Relaxed crystal structures

KBaBi (P-62m), relaxed in r2SCAN+rVV10:
{"group": "P-62m", "cell": {"a": 9.092, "c": 5.277}, "sites": [["K", "3f", 0.247, 0, 0], ["Ba", "3g", 0.5883, 0, 0.5], ["Bi", "2c", "1/3", "2/3", 0], ["Bi", "1b", 0, 0, 0.5]]}
